Relaxed point defects in HfCuNi4 (P63mc)

Each is one defect in a periodic cell, named by the atoms that it adds and removes. Nearby atoms may have rearranged, and its site needn't be the most stable one. Unless it was free, the lattice is the bulk crystal's, which may come from another functional.

One Hf vacancy (Cu16Hf15Ni64, net moment 17.2 μB), relaxed in r2SCAN:
95
Lattice="4.7041 8.1477 0 4.7041 -8.1477 0 0 0 -15.3263" pbc="T T T"
Ni 4.788 -5.48 -14.795
Hf 7.047 -1.352 -14.808
Hf 2.352 -1.348 -14.814
Hf 4.696 2.711 -14.814
Ni 3.547 -3.434 -13.557
Ni 7.1 2.719 -13.557
Ni 5.835 -3.427 -13.46
Ni 8.238 0.734 -13.46
Ni 5.877 4.755 -13.5
Ni 4.701 -1.388 -13.449
Ni 1.19 0.708 -13.446
Ni 3.518 0.685 -13.44
Ni 5.905 0.696 -13.449
Ni 2.334 2.69 -13.446
Ni 3.537 4.758 -13.441
Ni 4.704 6.78 -13.441
Cu 4.711 -5.436 -12.049
Cu 7.053 -1.356 -11.956
Cu 2.353 -1.35 -11.959
Cu 4.697 2.711 -11.959
Ni 4.704 -8.136 -11.559
Ni 2.371 -4.085 -11.622
Ni 7.046 -4.079 -11.559
Ni 4.71 -0.003 -11.557
Hf 4.691 -2.728 -11.02
Hf 2.353 1.358 -10.978
Hf 7.06 1.375 -11.02
Hf 4.716 5.425 -11.009
Ni 4.7 -6.774 -9.603
Ni 3.537 -4.758 -9.615
Ni 5.864 -4.757 -9.603
Ni 2.352 -2.708 -9.619
Ni 7.055 -2.698 -9.612
Ni 1.186 -0.691 -9.6
Ni 3.517 -0.692 -9.608
Ni 5.895 -0.688 -9.614
Ni 8.217 -0.687 -9.612
Ni 4.71 1.374 -9.608
Ni 3.544 3.392 -9.6
Ni 5.873 3.391 -9.619
Cu 4.698 -2.715 -8.123
Cu 2.35 1.359 -8.112
Cu 7.053 1.363 -8.123
Cu 4.704 5.432 -8.112
Ni 7.057 -4.06 -7.71
Ni 4.709 -0.002 -7.717
Ni 9.397 -0.007 -7.71
Ni 7.047 4.079 -7.702
Hf 4.695 -5.427 -7.148
Hf 2.343 -1.366 -7.141
Hf 7.057 -1.358 -7.142
Hf 4.706 2.728 -7.141
Ni 5.86 -3.382 -5.756
Ni 4.698 -1.371 -5.757
Ni 1.184 0.69 -5.763
Ni 3.51 0.69 -5.771
Ni 5.889 0.691 -5.757
Ni 8.212 0.69 -5.756
Ni 2.346 2.704 -5.763
Ni 3.536 -3.389 -5.724
Ni 7.055 2.707 -5.724
Ni 3.536 4.76 -5.729
Ni 5.874 4.756 -5.687
Ni 4.702 6.779 -5.729
Cu 4.692 -5.425 -4.281
Cu 2.339 -1.368 -4.267
Cu 7.05 -1.354 -4.266
Cu 4.706 2.732 -4.267
Ni 4.696 -8.101 -3.853
Ni 7.011 -4.09 -3.853
Ni 4.691 0.008 -3.878
Ni 2.406 -4.105 -3.76
Hf 4.68 -2.722 -3.279
Hf 2.344 1.363 -3.316
Hf 7.049 1.382 -3.279
Hf 4.704 5.432 -3.287
Ni 4.67 -6.733 -1.889
Ni 5.814 -4.752 -1.889
Ni 7.043 -2.697 -1.915
Ni 1.181 -0.67 -1.917
Ni 3.504 -0.69 -1.93
Ni 5.886 -0.682 -1.937
Ni 8.209 -0.677 -1.915
Ni 4.702 1.385 -1.93
Ni 3.523 3.387 -1.917
Ni 2.324 -2.7 -1.81
Ni 5.853 3.411 -1.81
Ni 3.492 -4.732 -1.623
Cu 4.722 -2.75 -0.426
Cu 2.3 1.388 -0.435
Cu 7.094 1.36 -0.426
Cu 4.673 5.45 -0.433
Ni 4.699 0.003 -0.056
Ni 4.705 -8.106 -0.039
Ni 7.021 -4.095 -0.039

One Ni vacancy (Cu16Hf16Ni63, net moment 14.2 μB), relaxed in r2SCAN:
95
Lattice="4.7041 8.1477 0 4.7041 -8.1477 0 0 0 -15.3263" pbc="T T T"
Hf 4.704 -5.431 -14.803
Hf 2.353 -1.359 -14.803
Hf 7.055 -1.359 -14.803
Hf 4.704 2.716 -14.805
Ni 1.179 0.681 -13.48
Ni 8.229 0.681 -13.48
Ni 4.704 6.786 -13.48
Ni 3.541 -3.387 -13.428
Ni 5.867 -3.387 -13.428
Ni 4.704 -1.373 -13.428
Ni 3.51 0.686 -13.435
Ni 5.898 0.686 -13.435
Ni 2.349 2.697 -13.435
Ni 7.059 2.697 -13.435
Ni 3.543 4.765 -13.435
Ni 5.866 4.765 -13.435
Cu 4.704 -5.425 -11.943
Cu 2.358 -1.361 -11.943
Cu 7.05 -1.361 -11.943
Cu 4.704 2.716 -11.941
Ni 0 0 -11.581
Ni 4.704 0.003 -11.545
Ni 2.355 4.072 -11.545
Ni 7.053 4.072 -11.545
Hf 4.704 -2.716 -10.977
Hf 2.34 1.351 -11.006
Hf 7.068 1.351 -11.006
Hf 4.704 5.446 -11.006
Ni 4.704 -6.778 -9.599
Ni 3.54 -4.764 -9.594
Ni 5.869 -4.764 -9.594
Ni 2.349 -2.701 -9.594
Ni 7.06 -2.701 -9.594
Ni 1.186 -0.685 -9.599
Ni 3.513 -0.684 -9.594
Ni 5.895 -0.684 -9.594
Ni 8.222 -0.685 -9.599
Ni 4.704 1.375 -9.6
Ni 3.543 3.386 -9.6
Ni 5.865 3.386 -9.6
Cu 4.704 -2.716 -8.108
Cu 2.351 1.357 -8.114
Cu 7.057 1.357 -8.114
Cu 4.704 5.433 -8.114
Ni 0 0 -7.7
Ni 4.704 0.008 -7.707
Ni 2.359 4.07 -7.707
Ni 7.049 4.07 -7.707
Hf 4.704 -5.436 -7.141
Hf 2.348 -1.356 -7.141
Hf 7.06 -1.356 -7.141
Hf 4.704 2.716 -7.14
Ni 3.541 -3.387 -5.763
Ni 5.867 -3.387 -5.763
Ni 4.704 -1.373 -5.763
Ni 3.513 0.687 -5.752
Ni 5.895 0.687 -5.752
Ni 2.351 2.699 -5.752
Ni 7.057 2.699 -5.752
Ni 3.542 4.762 -5.752
Ni 5.866 4.762 -5.752
Ni 1.185 0.684 -5.728
Ni 8.223 0.684 -5.728
Ni 4.704 6.78 -5.728
Cu 4.704 -5.443 -4.267
Cu 2.343 -1.353 -4.267
Cu 7.066 -1.353 -4.267
Cu 4.704 2.716 -4.267
Ni 2.359 -4.07 -3.871
Ni 7.049 -4.07 -3.871
Ni 4.704 -0.008 -3.871
Ni 0 0 -3.803
Hf 4.704 -2.716 -3.311
Hf 2.34 1.351 -3.285
Hf 7.069 1.351 -3.285
Hf 4.704 5.446 -3.285
Ni 3.542 -4.771 -1.923
Ni 5.866 -4.771 -1.923
Ni 2.344 -2.695 -1.923
Ni 7.064 -2.695 -1.923
Ni 3.505 -0.682 -1.923
Ni 5.903 -0.682 -1.923
Ni 4.704 1.373 -1.928
Ni 3.541 3.387 -1.928
Ni 5.867 3.387 -1.928
Ni 4.704 -6.794 -1.806
Ni 1.172 -0.677 -1.806
Ni 8.236 -0.677 -1.806
Cu 4.704 -2.716 -0.442
Cu 2.362 1.364 -0.436
Cu 7.046 1.364 -0.436
Cu 4.704 5.42 -0.436
Ni 2.356 -4.072 -0.047
Ni 7.052 -4.072 -0.047
Ni 4.704 -0.004 -0.047

One Cu vacancy (Cu15Hf16Ni64, net moment 15.5 μB), relaxed in r2SCAN:
95
Lattice="4.7041 8.1477 0 4.7041 -8.1477 0 0 0 -15.3263" pbc="T T T"
Ni 7.049 4.078 -15.294
Hf 2.348 -1.369 -14.777
Hf 7.05 -1.354 -14.803
Hf 4.712 2.725 -14.777
Hf 4.686 -5.421 -14.745
Ni 5.852 -3.392 -13.413
Ni 4.69 -1.377 -13.413
Ni 1.182 0.69 -13.419
Ni 3.509 0.69 -13.419
Ni 5.89 0.701 -13.413
Ni 8.216 0.702 -13.413
Ni 2.345 2.705 -13.419
Ni 3.543 4.76 -13.41
Ni 4.706 6.773 -13.41
Ni 3.518 -3.401 -13.295
Ni 7.056 2.727 -13.295
Ni 5.878 4.754 -13.296
Ni 4.717 -5.439 -11.888
Cu 7.05 -1.355 -11.932
Cu 2.347 -1.343 -11.928
Cu 4.689 2.713 -11.928
Ni 7.051 -4.068 -11.539
Ni 4.703 0.001 -11.539
Ni 9.401 0.002 -11.539
Hf 4.698 -2.737 -10.98
Hf 2.328 1.372 -10.981
Hf 7.071 1.373 -10.98
Hf 4.7 5.434 -10.968
Ni 3.521 -4.749 -9.664
Ni 4.696 -6.769 -9.599
Ni 5.858 -4.756 -9.599
Ni 2.347 -2.708 -9.642
Ni 7.051 -2.697 -9.593
Ni 1.187 -0.688 -9.6
Ni 3.509 -0.689 -9.605
Ni 5.889 -0.684 -9.598
Ni 8.214 -0.684 -9.593
Ni 4.703 1.379 -9.605
Ni 3.541 3.39 -9.6
Ni 5.871 3.396 -9.642
Cu 4.706 -2.709 -8.112
Cu 2.349 1.36 -8.11
Cu 7.051 1.353 -8.112
Cu 4.694 5.437 -8.108
Ni 4.702 -8.144 -7.71
Ni 2.353 -4.074 -7.749
Ni 7.052 -4.074 -7.71
Ni 4.698 0.004 -7.713
Hf 4.688 -5.423 -7.176
Hf 2.349 -1.369 -7.17
Hf 4.712 2.724 -7.17
Hf 7.052 -1.355 -7.142
Ni 3.534 -3.387 -5.766
Ni 5.862 -3.387 -5.759
Ni 4.697 -1.371 -5.761
Ni 1.187 0.69 -5.767
Ni 3.509 0.69 -5.768
Ni 5.887 0.692 -5.761
Ni 8.216 0.691 -5.759
Ni 2.348 2.701 -5.767
Ni 7.052 2.706 -5.766
Ni 3.54 4.759 -5.757
Ni 5.867 4.761 -5.764
Ni 4.704 6.777 -5.757
Cu 4.699 -5.429 -4.281
Cu 2.348 -1.358 -4.278
Cu 7.053 -1.356 -4.273
Cu 4.702 2.719 -4.278
Ni 4.707 -8.138 -3.872
Ni 7.049 -4.082 -3.872
Ni 4.693 0.006 -3.874
Ni 7.055 4.075 -3.865
Hf 4.697 -2.716 -3.305
Hf 2.348 1.36 -3.304
Hf 7.052 1.364 -3.305
Hf 4.704 5.432 -3.305
Ni 4.7 -6.77 -1.912
Ni 3.534 -4.756 -1.889
Ni 5.86 -4.759 -1.912
Ni 2.349 -2.704 -1.892
Ni 7.051 -2.698 -1.927
Ni 1.186 -0.685 -1.916
Ni 3.51 -0.685 -1.918
Ni 5.889 -0.684 -1.929
Ni 8.214 -0.684 -1.927
Ni 4.701 1.377 -1.918
Ni 3.539 3.39 -1.916
Ni 5.868 3.392 -1.892
Cu 4.691 -2.72 -0.431
Cu 2.345 1.362 -0.431
Cu 7.053 1.372 -0.431
Cu 4.707 5.43 -0.431
Ni 7.055 -4.06 -0.036
Ni 4.706 -0.001 -0.036
Ni 9.396 -0.005 -0.036
